Relaxed structures from a DFT study of interstitial H near the interface of SiO2 on Si(111)

They can include metastable forms and reference structures, such as a clean host or a free molecule. Learned potentials proposed many of the starting structures, and made any amorphous part.

A periodic cell (H7O85Si182, charge -1), relaxed in r2SCAN:
274
Lattice="11.5491 0 0 0 13.3358 0 -0.2515 0.7446 30.4363" pbc="T T T"
Si 0.121 0.403 0.471
Si 7.664 0.177 0.639
Si 9.529 3.635 0.569
Si 1.943 3.473 0.689
Si 0.035 6.912 0.737
Si 3.77 6.951 0.747
Si 1.859 10.274 0.747
Si 5.612 10.35 0.7
Si 9.579 10.3 0.664
Si 3.764 0.37 0.758
Si 5.667 3.585 0.807
Si 7.617 6.875 0.852
Si 7.642 2.449 1.379
Si 11.449 2.529 1.426
Si 7.597 9.185 1.353
Si 9.671 12.539 1.374
Si 1.909 5.728 1.468
Si 9.608 5.817 1.476
Si 11.478 9.148 1.476
Si 3.765 9.162 1.531
Si 1.858 12.498 1.483
Si 5.691 12.553 1.476
Si 5.667 5.807 1.567
Si 3.793 2.493 1.713
Si 9.569 12.487 3.74
Si 7.649 2.468 3.769
Si 11.463 2.505 3.795
Si 1.877 5.778 3.834
Si 9.59 5.807 3.832
Si 11.478 9.148 3.829
Si 7.621 9.17 3.751
Si 1.859 12.476 3.833
Si 5.699 12.501 3.834
Si 5.689 5.82 3.9
Si 3.781 9.157 3.873
Si 3.785 2.484 4.009
Si 1.817 1.361 4.64
Si 9.559 1.357 4.583
Si 7.645 4.693 4.586
Si 11.494 4.697 4.64
Si 1.85 8.018 4.602
Si 9.537 8.046 4.587
Si 5.719 8.059 4.625
Si 3.779 11.387 4.645
Si 7.646 11.386 4.57
Si 11.468 11.378 4.599
Si 5.739 1.369 4.652
Si 3.78 4.715 4.709
Si 9.557 1.365 6.95
Si 7.646 4.705 6.949
Si 7.641 11.368 6.941
Si 1.836 1.362 6.999
Si 5.73 1.363 7
Si -0.058 4.708 6.988
Si 3.784 4.711 7.038
Si 1.858 8.028 6.958
Si 9.549 8.043 6.961
Si 5.72 8.052 6.982
Si 3.787 11.376 7
Si 11.472 11.371 6.957
Si 9.559 3.589 7.742
Si 1.843 10.252 7.743
Si 7.646 0.242 7.761
Si 11.459 0.246 7.777
Si 3.782 0.266 7.78
Si 1.852 3.587 7.783
Si 5.729 3.594 7.757
Si 3.786 6.942 7.769
Si 7.632 6.925 7.766
Si 11.48 6.935 7.758
Si 5.72 10.272 7.77
Si 9.554 10.263 7.763
Si 3.785 0.264 10.148
Si 1.858 3.592 10.131
Si 5.739 3.594 10.104
Si 9.56 3.597 10.094
Si -0.054 6.935 10.118
Si 3.789 6.931 10.117
Si 7.633 6.93 10.134
Si 1.838 10.242 10.1
Si 5.718 10.267 10.128
Si 9.56 10.264 10.131
Si 7.639 13.577 10.115
Si 11.458 13.58 10.138
Si -0.083 2.479 10.888
Si 3.807 2.513 10.892
Si 7.654 2.463 10.886
Si 1.869 5.815 10.913
Si 5.7 5.805 10.912
Si 9.571 5.823 10.884
Si -0.081 9.142 10.947
Si 3.775 9.155 10.878
Si 7.641 9.16 10.924
Si 1.844 12.458 10.884
Si 5.715 12.482 10.934
Si 9.533 12.476 10.962
Si -0.075 2.482 13.233
Si 3.824 2.538 13.239
Si 7.671 2.459 13.237
Si 9.588 5.828 13.233
Si 3.77 9.152 13.22
Si 1.837 12.441 13.231
Si 1.884 5.813 13.276
Si 5.695 5.794 13.274
Si -0.092 9.131 13.326
Si 7.647 9.164 13.287
Si 5.714 12.483 13.302
Si 9.51 12.483 13.339
Si 1.892 1.367 13.851
Si 7.67 4.693 13.942
Si 5.723 1.4 14.026
Si -0.049 4.699 14.029
Si 5.701 8.042 13.958
Si 3.773 11.356 14.03
Si 9.579 1.383 14.124
Si 1.873 8.032 14.058
Si 9.518 8.008 14.137
Si -0.114 11.369 14.078
Si 3.775 4.725 14.189
Si 7.596 11.352 14.2
Si 1.934 1.344 16.136
Si 7.697 4.657 16.257
Si 5.695 8.041 16.276
Si 5.721 1.41 16.37
Si -0.018 4.712 16.378
Si 1.886 8.034 16.414
Si 3.743 11.341 16.378
Si 11.378 11.361 16.439
Si 9.611 1.405 16.52
Si 9.48 7.942 16.534
Si 3.776 4.731 16.639
Si 7.553 11.33 16.628
Si 3.804 13.581 17.04
Si 1.77 10.272 17.105
Si 0.074 13.62 17.082
Si 1.815 3.453 17.16
Si 5.804 3.638 17.167
Si 9.618 3.677 17.249
Si 7.45 6.788 17.17
Si -0.036 6.926 17.181
Si 7.612 13.645 17.184
Si 3.855 7.049 17.321
Si 5.558 10.154 17.29
Si 9.495 10.156 17.325
H 3.761 13.613 18.52
O 0.552 0.456 18.664
O 1.516 3.005 18.74
O 6.912 6.469 18.725
O 1.656 10.307 18.738
O 7.424 0.543 18.81
O 6.147 3.871 18.776
O 9.729 3.91 18.89
O 4.136 7.438 18.927
O 5.239 9.85 18.905
O 9.559 9.924 18.973
Si 0.16 6.826 19.512
Si 1.203 1.641 19.561
Si 6.559 5.172 19.664
H 1.196 5.841 19.901
Si 4.535 8.725 19.872
O 10.241 6.286 20.047
O 0.594 8.289 20.125
O 7.991 11.672 20.066
Si 9.519 4.828 20.222
Si 1.612 9.562 20.163
Si 8.037 13.279 20.163
O 2.557 1.115 20.268
Si 8.905 10.377 20.382
O 9.547 13.801 20.353
O 7.926 4.906 20.483
O 3.136 9.185 20.542
O 0.137 1.917 20.737
O 5.301 5.375 20.676
O 7.981 9.248 21.07
O 5.528 8.494 21.151
O 1.115 10.655 21.233
Si 10.644 0.905 21.45
O 10.049 10.735 21.443
O 7.207 13.769 21.422
O 4.791 1.428 21.537
O 10.148 4.169 21.534
Si 3.191 1.487 21.699
O -0.144 12.909 21.946
Si -0.118 11.297 22.034
O 2.716 2.976 22.141
Si 6.701 9.178 22.064
Si 5.176 5.521 22.286
Si 6.044 0.899 22.399
O 1.362 6.812 22.61
O 6.302 10.659 22.59
O 10.016 1.79 22.66
O 6.618 6.123 22.678
O 3.919 6.45 22.749
O 2.69 13.781 22.839
Si 10.427 3.357 22.889
H 0.587 7.227 22.995
O 5.111 4.116 23.082
O 0.42 3.444 23.269
O 5.568 13.016 23.318
O 6.642 2.043 23.351
Si 1.987 3.393 23.538
O 7.071 8.431 23.473
Si 2.543 6.346 23.624
O 0.006 10.833 23.561
Si 6.038 11.592 23.885
Si 6.997 6.909 24.025
Si 5.992 3.278 24.147
O 9.667 4.032 24.127
O 2.454 4.811 24.091
Si 2.278 0.699 24.396
O 8.406 6.352 24.624
O 0.756 13.575 24.599
O 2.341 2.288 24.659
O 7.199 4.088 24.819
O 4.821 11.056 24.794
O 7.338 11.767 24.844
H 9.869 13.008 24.751
O 2.304 10.867 24.948
O 2.379 7.164 25.018
Si 0.72 10.587 24.98
Si 8.625 4.789 25.074
O 5.772 6.619 25.067
O 5.018 2.791 25.334
O 0.575 9.026 25.313
O 3.3 13.242 25.361
Si 11.091 13.065 25.55
Si 3.547 11.658 25.59
O 0.021 11.58 26.046
Si 1.475 7.945 26.11
Si 7.552 12.005 26.439
O 9.079 4.701 26.617
Si 5.699 6.22 26.649
O 10.869 0.726 26.778
O 7.546 13.574 26.81
Si 5.012 3.182 26.911
O 8.95 11.311 26.874
O 5.702 4.652 27.009
O 0.353 7.128 26.968
O 7.04 6.914 27.184
O 2.48 8.609 27.192
O 3.766 11.436 27.177
O 4.348 6.791 27.292
O 6.369 11.301 27.257
O 3.542 3.215 27.531
O 5.851 2.067 27.711
O 8.389 2.493 27.784
O 10.877 3.168 27.806
O 10.625 9.369 27.774
O 1.465 1.748 27.903
Si 9.376 3.748 27.902
Si 7.277 1.36 27.95
Si -0.143 1.64 27.992
Si 3.775 8.099 28.025
O 4.928 9.225 27.979
Si 5.035 10.835 27.997
O 9.474 7.045 28.1
Si 10.909 7.787 28.08
O 8.047 9.213 28.127
Si 9.291 10.258 28.056
Si 7.966 7.606 28.276
Si 2.598 2.597 28.699
O 10.807 0.961 29.339
O 9.186 4.472 29.34
O 7.318 0.725 29.428
O 9.418 11.057 29.444
O 2.037 3.908 29.519
O 0.02 7.628 29.535
O 3.397 7.74 29.538
O 5.075 11.329 29.52
O 3.492 1.555 29.588
O 7.278 7.269 29.679
H 1.633 10.988 29.689
H 5.265 4.363 29.76
H 1.129 1.818 30.287

A periodic cell (H7O85Si182, charge -1), relaxed in r2SCAN:
274
Lattice="11.5491 0 0 0 13.3358 0 -0.2515 0.7446 30.4363" pbc="T T T"
Si 3.748 0.088 0.397
Si 9.508 3.595 0.57
Si 7.547 0.194 0.658
Si 11.437 0.272 0.709
Si 1.973 3.463 0.723
Si 0.012 6.882 0.75
Si 1.812 10.276 0.74
Si 5.642 10.309 0.714
Si 9.578 10.26 0.692
Si 5.604 3.565 0.825
Si 3.739 6.926 0.751
Si 7.597 6.829 0.86
Si 7.598 2.458 1.396
Si 11.458 2.511 1.414
Si 7.597 9.137 1.375
Si 1.883 5.708 1.503
Si 9.589 5.78 1.48
Si 11.473 9.116 1.502
Si 3.74 9.159 1.497
Si 1.834 12.515 1.462
Si 5.615 12.504 1.511
Si 9.508 12.486 1.457
Si 3.789 2.3 1.625
Si 5.636 5.787 1.58
Si 7.616 2.468 3.783
Si 11.458 2.494 3.799
Si 9.567 5.799 3.839
Si 3.759 9.161 3.85
Si 7.608 9.155 3.769
Si 1.819 12.509 3.819
Si 9.525 12.484 3.818
Si 3.761 2.482 3.93
Si 1.859 5.78 3.86
Si 5.662 5.819 3.911
Si 11.459 9.141 3.851
Si 5.669 12.506 3.853
Si 1.816 1.376 4.648
Si 9.536 1.375 4.598
Si 7.619 4.695 4.597
Si 11.473 4.692 4.643
Si 1.839 8.021 4.613
Si 9.521 8.036 4.606
Si 5.691 8.058 4.626
Si 3.738 11.392 4.629
Si 7.596 11.37 4.599
Si 11.453 11.377 4.61
Si 5.697 1.379 4.654
Si 3.759 4.692 4.704
Si 1.821 1.367 7.006
Si 5.707 1.369 7.001
Si 9.54 1.371 6.963
Si 3.768 4.707 7.035
Si 7.626 4.706 6.959
Si 11.474 4.701 6.994
Si 1.846 8.031 6.967
Si 9.534 8.039 6.976
Si 5.698 8.055 6.985
Si 3.755 11.38 6.989
Si 7.617 11.364 6.963
Si 11.453 11.372 6.968
Si 7.624 0.246 7.764
Si 11.444 0.25 7.784
Si 3.764 0.267 7.784
Si 1.837 3.59 7.794
Si 5.71 3.596 7.768
Si 9.539 3.593 7.754
Si 3.771 6.936 7.775
Si 7.611 6.927 7.774
Si 11.468 6.931 7.761
Si 1.824 10.253 7.753
Si 5.688 10.275 7.773
Si 9.537 10.261 7.773
Si 11.445 0.248 10.145
Si 1.846 3.596 10.141
Si 5.725 3.598 10.113
Si 9.547 3.6 10.105
Si -0.065 6.935 10.123
Si 3.776 6.933 10.124
Si 7.617 6.934 10.143
Si 1.825 10.246 10.108
Si 5.699 10.272 10.132
Si 9.548 10.267 10.14
Si 7.625 13.581 10.119
Si 3.772 0.267 10.153
Si 3.794 2.515 10.9
Si 7.64 2.466 10.894
Si 11.454 2.484 10.898
Si 1.859 5.818 10.924
Si 5.686 5.808 10.922
Si 9.559 5.827 10.892
Si 3.76 9.158 10.885
Si 7.625 9.165 10.928
Si 1.831 12.463 10.891
Si 5.702 12.487 10.941
Si 11.456 9.143 10.952
Si 9.52 12.48 10.967
Si -0.084 2.489 13.242
Si 3.814 2.544 13.248
Si 7.661 2.464 13.244
Si 9.582 5.833 13.24
Si 3.761 9.158 13.226
Si 1.829 12.448 13.238
Si 1.877 5.819 13.287
Si 5.686 5.8 13.284
Si -0.099 9.136 13.33
Si 7.636 9.172 13.291
Si 5.707 12.49 13.31
Si 9.501 12.49 13.345
Si 1.883 1.373 13.861
Si 7.663 4.698 13.948
Si 5.715 1.407 14.037
Si -0.056 4.706 14.042
Si 5.692 8.049 13.964
Si 3.765 11.363 14.036
Si 9.569 1.391 14.132
Si 1.866 8.039 14.067
Si 9.511 8.016 14.138
Si 11.428 11.375 14.08
Si 3.767 4.731 14.201
Si 7.589 11.359 14.208
Si 1.926 1.353 16.146
Si 7.698 4.668 16.262
Si 5.692 8.053 16.281
Si 5.715 1.423 16.381
Si -0.017 4.721 16.393
Si 1.884 8.046 16.422
Si 3.741 11.353 16.384
Si 11.377 11.371 16.439
Si 9.603 1.418 16.527
Si 9.481 7.956 16.533
Si 7.554 11.341 16.638
Si 3.773 4.742 16.652
Si 3.798 13.592 17.05
Si 1.769 10.285 17.112
Si 0.064 13.63 17.087
Si 1.816 3.457 17.177
Si 5.805 3.653 17.176
Si 7.455 6.804 17.164
Si -0.038 6.94 17.188
Si 7.607 13.657 17.196
Si 9.617 3.689 17.262
Si 3.853 7.063 17.329
Si 5.558 10.167 17.296
Si 9.5 10.167 17.33
H 3.752 13.624 18.53
O 0.528 0.462 18.673
O 6.93 6.491 18.723
O 1.654 10.323 18.746
O 7.421 0.557 18.823
O 1.528 2.998 18.756
O 6.157 3.891 18.783
O 9.733 3.923 18.904
O 4.133 7.46 18.934
O 5.24 9.869 18.912
O 9.585 9.932 18.978
Si 0.165 6.845 19.519
Si 1.19 1.637 19.574
Si 6.571 5.198 19.662
H 1.205 5.859 19.896
Si 4.536 8.745 19.878
O 8.007 11.678 20.05
O 10.25 6.301 20.059
O 0.6 8.305 20.138
Si 9.526 4.845 20.235
Si 1.613 9.583 20.173
Si 8.035 13.283 20.172
O 2.525 1.077 20.29
Si 8.921 10.388 20.382
O 9.537 13.818 20.378
O 7.932 4.926 20.491
O 3.139 9.208 20.552
O 0.125 1.931 20.747
O 5.308 5.426 20.659
O 7.99 9.259 21.062
O 5.533 8.513 21.156
O 1.115 10.678 21.241
O 7.196 13.737 21.438
Si 10.635 0.923 21.471
O 4.773 1.374 21.53
O 10.052 10.751 21.457
O 10.155 4.191 21.552
Si 3.176 1.447 21.714
O -0.151 12.93 21.974
Si 6.714 9.196 22.061
Si -0.116 11.317 22.051
O 2.733 2.946 22.151
Si 5.186 5.559 22.269
Si 6.03 0.878 22.404
O 1.359 6.782 22.605
O 6.312 10.674 22.589
O 10.015 1.815 22.68
O 6.628 6.157 22.667
O 3.923 6.472 22.75
Si 10.45 3.377 22.903
O 2.675 13.758 22.871
O 5.129 4.136 23.028
H 0.574 7.179 22.988
O 6.616 2.041 23.338
O 0.447 3.436 23.269
O 5.564 13.015 23.352
Si 2.014 3.38 23.545
O 7.1 8.455 23.469
Si 2.547 6.338 23.622
O 0.019 10.856 23.578
Si 6.048 11.588 23.898
Si 7.016 6.933 24.017
Si 6.001 3.308 24.104
O 2.49 4.8 24.083
O 9.728 4.07 24.155
Si 2.291 0.691 24.434
O 8.418 6.369 24.631
O 2.367 2.284 24.676
O 7.236 4.097 24.743
O 0.766 13.59 24.68
O 4.831 11.045 24.804
O 7.361 11.767 24.842
H 9.876 13.097 24.905
O 5.783 6.649 25.049
O 2.356 7.147 25.018
Si 0.728 10.587 24.996
O 2.313 10.865 24.982
Si 8.64 4.803 25.07
O 5.026 2.89 25.315
O 0.572 9.023 25.313
O 3.318 13.232 25.392
Si 3.567 11.645 25.619
Si 11.127 13.072 25.658
Si 1.457 7.932 26.112
O 0.026 11.559 26.079
Si 7.545 11.981 26.446
O 9.047 4.685 26.626
Si 5.735 6.285 26.638
O 7.459 13.543 26.846
Si 5.06 3.304 26.884
O 8.955 11.329 26.913
O 10.99 0.663 26.957
O 5.856 4.717 26.994
O 0.325 7.127 26.969
O 7.029 7.072 27.153
O 2.466 8.578 27.2
O 6.379 11.192 27.197
O 3.797 11.412 27.205
O 4.347 6.764 27.277
O 3.578 3.501 27.467
O 5.829 2.134 27.68
O 8.398 2.438 27.776
O 10.864 3.166 27.814
O 10.628 9.378 27.799
O 1.559 1.904 27.923
Si 9.351 3.722 27.901
Si 7.22 1.369 27.952
Si 3.754 8.054 28.035
O 4.905 9.178 28.012
Si 5.068 10.781 28.007
Si -0.03 1.704 28.062
O 9.453 7.061 28.107
Si 10.896 7.789 28.093
Si 9.315 10.29 28.105
Si 7.957 7.648 28.309
O 8.069 9.259 28.262
Si 2.665 2.854 28.633
O 9.149 4.436 29.342
O 7.237 0.763 29.443
O 11.112 1.085 29.493
O 1.919 4.019 29.507
O 0.005 7.614 29.548
O 3.367 7.667 29.539
O 9.476 11.113 29.478
O 5.239 11.264 29.518
O 3.599 1.951 29.569
O 7.251 7.234 29.681
H 1.548 10.961 29.684
H 5.28 4.392 29.773
H 3.413 13.018 29.844

A periodic cell (H7O85Si182, net moment 1 μB), relaxed in r2SCAN:
274
Lattice="11.5491 0 0 0 13.3358 0 -0.2515 0.7446 30.4363" pbc="T T T"
Si 3.712 13.158 0.219
Si 7.568 0.206 0.628
Si 9.511 3.619 0.551
Si 11.391 0.29 0.689
Si 1.922 3.5 0.724
Si 0.007 6.89 0.74
Si 3.743 6.941 0.738
Si 1.796 10.264 0.734
Si 5.633 10.307 0.701
Si 9.572 10.267 0.677
Si 5.662 3.613 0.802
Si 7.604 6.859 0.851
Si 7.621 2.462 1.389
Si 11.438 2.519 1.422
Si 7.599 9.161 1.383
Si 1.79 12.522 1.429
Si 1.885 5.741 1.518
Si 9.589 5.797 1.479
Si 11.457 9.118 1.505
Si 3.733 9.169 1.504
Si 5.62 12.535 1.466
Si 9.499 12.481 1.476
Si 5.647 5.828 1.589
Si 3.799 2.551 1.714
Si 7.623 2.483 3.78
Si 11.454 2.509 3.806
Si 9.568 5.814 3.838
Si 7.608 9.168 3.773
Si 1.831 12.523 3.799
Si 5.651 12.521 3.826
Si 9.522 12.494 3.829
Si 1.857 5.794 3.872
Si 5.668 5.833 3.917
Si 3.758 9.165 3.854
Si 11.457 9.152 3.852
Si 3.77 2.502 4.002
Si 9.536 1.385 4.604
Si 7.624 4.708 4.601
Si 1.836 8.036 4.622
Si 9.521 8.049 4.612
Si 5.693 8.072 4.634
Si 3.737 11.397 4.624
Si 7.585 11.386 4.59
Si 11.459 11.391 4.6
Si 1.809 1.384 4.651
Si 5.715 1.383 4.66
Si 3.762 4.73 4.73
Si 11.47 4.707 4.65
Si 1.82 1.376 7.011
Si 5.71 1.376 7.009
Si 9.539 1.383 6.97
Si 7.627 4.717 6.964
Si 11.472 4.713 7
Si 1.843 8.043 6.975
Si 9.532 8.049 6.98
Si 5.698 8.066 6.992
Si 3.754 11.392 6.988
Si 7.609 11.379 6.958
Si 11.459 11.386 6.962
Si 3.769 4.723 7.058
Si 3.764 0.277 7.787
Si 7.626 0.256 7.771
Si 11.443 0.26 7.787
Si 1.835 3.6 7.797
Si 5.713 3.605 7.772
Si 9.539 3.604 7.761
Si 7.61 6.938 7.779
Si 11.466 6.943 7.767
Si 3.77 6.954 7.786
Si 1.824 10.266 7.755
Si 5.686 10.286 7.775
Si 9.535 10.276 7.762
Si 7.624 0.253 10.125
Si 11.444 0.256 10.148
Si 1.844 3.602 10.144
Si 5.725 3.604 10.118
Si 9.545 3.609 10.111
Si -0.067 6.943 10.127
Si 3.775 6.942 10.133
Si 7.616 6.941 10.146
Si 1.823 10.255 10.111
Si 5.696 10.281 10.134
Si 9.546 10.277 10.133
Si 3.77 0.275 10.156
Si 3.793 2.522 10.902
Si 7.64 2.473 10.899
Si 11.452 2.49 10.901
Si 1.856 5.825 10.926
Si 5.686 5.815 10.925
Si 9.557 5.836 10.896
Si 3.759 9.167 10.89
Si 7.624 9.174 10.925
Si 1.83 12.47 10.894
Si 5.7 12.494 10.944
Si 11.453 9.152 10.95
Si 9.519 12.487 10.97
Si -0.086 2.492 13.245
Si 7.66 2.468 13.248
Si 9.58 5.839 13.244
Si 3.759 9.163 13.231
Si 1.827 12.453 13.241
Si 3.813 2.548 13.25
Si 1.875 5.822 13.289
Si 5.685 5.803 13.286
Si -0.103 9.141 13.331
Si 7.635 9.176 13.29
Si 5.704 12.494 13.313
Si 9.499 12.493 13.347
Si 1.882 1.378 13.86
Si 7.661 4.703 13.949
Si 5.713 1.41 14.037
Si -0.058 4.709 14.041
Si 5.691 8.052 13.964
Si 3.763 11.367 14.039
Si 9.568 1.393 14.134
Si 1.862 8.043 14.065
Si 9.508 8.021 14.142
Si 11.426 11.379 14.082
Si 3.766 4.734 14.201
Si 7.586 11.362 14.208
Si 1.926 1.353 16.145
Si 7.696 4.667 16.263
Si 5.691 8.05 16.282
Si 5.714 1.42 16.381
Si -0.019 4.72 16.391
Si 1.881 8.044 16.42
Si 3.739 11.352 16.387
Si 11.374 11.37 16.442
Si 9.603 1.414 16.53
Si 9.476 7.955 16.538
Si 7.55 11.338 16.636
Si 3.773 4.739 16.65
Si 3.797 13.591 17.049
Si 1.766 10.282 17.112
Si 0.066 13.628 17.087
Si 1.814 3.458 17.174
Si 5.804 3.648 17.174
Si 7.45 6.799 17.171
Si -0.041 6.938 17.186
Si 7.605 13.652 17.196
Si 9.616 3.686 17.258
Si 3.85 7.057 17.325
Si 5.555 10.163 17.296
Si 9.495 10.167 17.331
H 3.752 13.625 18.529
O 0.541 0.459 18.67
O 6.923 6.479 18.728
O 1.653 10.316 18.746
O 7.418 0.544 18.822
O 1.528 3 18.753
O 6.159 3.879 18.781
O 9.732 3.918 18.899
O 4.131 7.448 18.93
O 5.238 9.859 18.91
O 9.573 9.942 18.979
Si 0.163 6.838 19.516
Si 1.198 1.637 19.571
Si 6.57 5.182 19.665
H 1.201 5.851 19.892
Si 4.534 8.732 19.875
O 10.246 6.296 20.055
O 0.598 8.298 20.136
O 7.988 11.672 20.077
Si 9.527 4.838 20.23
Si 1.613 9.573 20.172
Si 8.035 13.279 20.173
O 2.538 1.089 20.287
Si 8.913 10.384 20.389
O 9.547 13.797 20.359
O 7.933 4.914 20.493
O 3.138 9.197 20.55
O 0.13 1.923 20.743
O 5.306 5.392 20.668
O 5.532 8.493 21.15
O 7.992 9.245 21.066
O 1.116 10.666 21.243
O 7.214 13.77 21.44
Si 10.638 0.91 21.456
O 4.784 1.397 21.538
O 10.167 4.184 21.542
O 10.05 10.744 21.459
Si 3.186 1.459 21.71
Si -0.116 11.309 22.046
O -0.145 12.922 21.968
Si 6.709 9.177 22.055
O 2.727 2.951 22.156
Si 5.181 5.532 22.276
Si 6.038 0.884 22.406
O 1.358 6.775 22.599
O 6.305 10.656 22.582
O 10.007 1.8 22.663
O 6.624 6.129 22.673
O 3.92 6.45 22.752
Si 10.443 3.359 22.89
O 2.691 13.761 22.865
H 0.568 7.169 22.975
O 5.12 4.12 23.061
O 0.434 3.413 23.285
O 5.567 13.004 23.331
O 6.614 2.027 23.375
O 7.083 8.437 23.47
Si 2.003 3.375 23.55
Si 2.541 6.329 23.618
O 0.019 10.854 23.577
Si 6.049 11.579 23.881
Si 7.009 6.917 24.015
Si 5.995 3.294 24.134
O 9.701 4.047 24.134
O 2.469 4.795 24.096
Si 2.299 0.687 24.423
O 8.414 6.358 24.628
O 2.368 2.278 24.682
O 0.774 13.581 24.662
O 7.222 4.085 24.79
O 4.841 11.043 24.805
O 7.366 11.759 24.825
H 9.88 13.096 24.903
O 2.36 7.146 25.013
Si 0.732 10.581 24.988
O 2.319 10.853 24.978
Si 8.638 4.793 25.062
O 5.782 6.622 25.058
O 0.569 9.021 25.316
O 5.021 2.869 25.352
O 3.318 13.226 25.392
Si 3.57 11.639 25.609
Si 11.14 13.066 25.641
Si 1.461 7.929 26.103
O 0.038 11.557 26.076
Si 7.561 11.98 26.422
O 9.081 4.691 26.614
Si 5.733 6.26 26.643
O 7.495 13.546 26.819
O 11.018 0.662 26.942
Si 5.072 3.271 26.917
O 8.967 11.323 26.897
O 5.839 4.697 27.033
O 0.333 7.123 26.97
O 7.032 7.041 27.161
O 2.472 8.576 27.193
O 6.394 11.215 27.201
O 3.804 11.407 27.199
O 4.346 6.746 27.284
O 3.6 3.416 27.551
O 5.851 2.107 27.719
O 8.425 2.445 27.756
O 10.898 3.167 27.809
O 10.635 9.377 27.806
Si 7.264 1.36 27.933
Si 9.382 3.727 27.881
O 1.566 1.843 28.038
Si 3.764 8.053 28.017
O 4.926 9.166 27.976
Si 5.081 10.77 27.982
Si -0.039 1.69 28.067
O 9.46 7.059 28.115
Si 10.904 7.787 28.088
Si 9.316 10.286 28.089
O 8.069 9.255 28.24
Si 7.961 7.644 28.299
Si 2.655 2.83 28.709
O 9.173 4.437 29.327
O 7.302 0.744 29.424
O 11.025 1.081 29.481
O 1.923 4.036 29.526
O 0.016 7.61 29.545
O 3.381 7.69 29.531
O 9.466 11.114 29.467
O 5.232 11.235 29.507
H 3.392 12.879 29.583
O 7.254 7.249 29.68
H 1.539 10.968 29.677
O 3.535 1.967 29.768
H 5.267 4.41 29.756
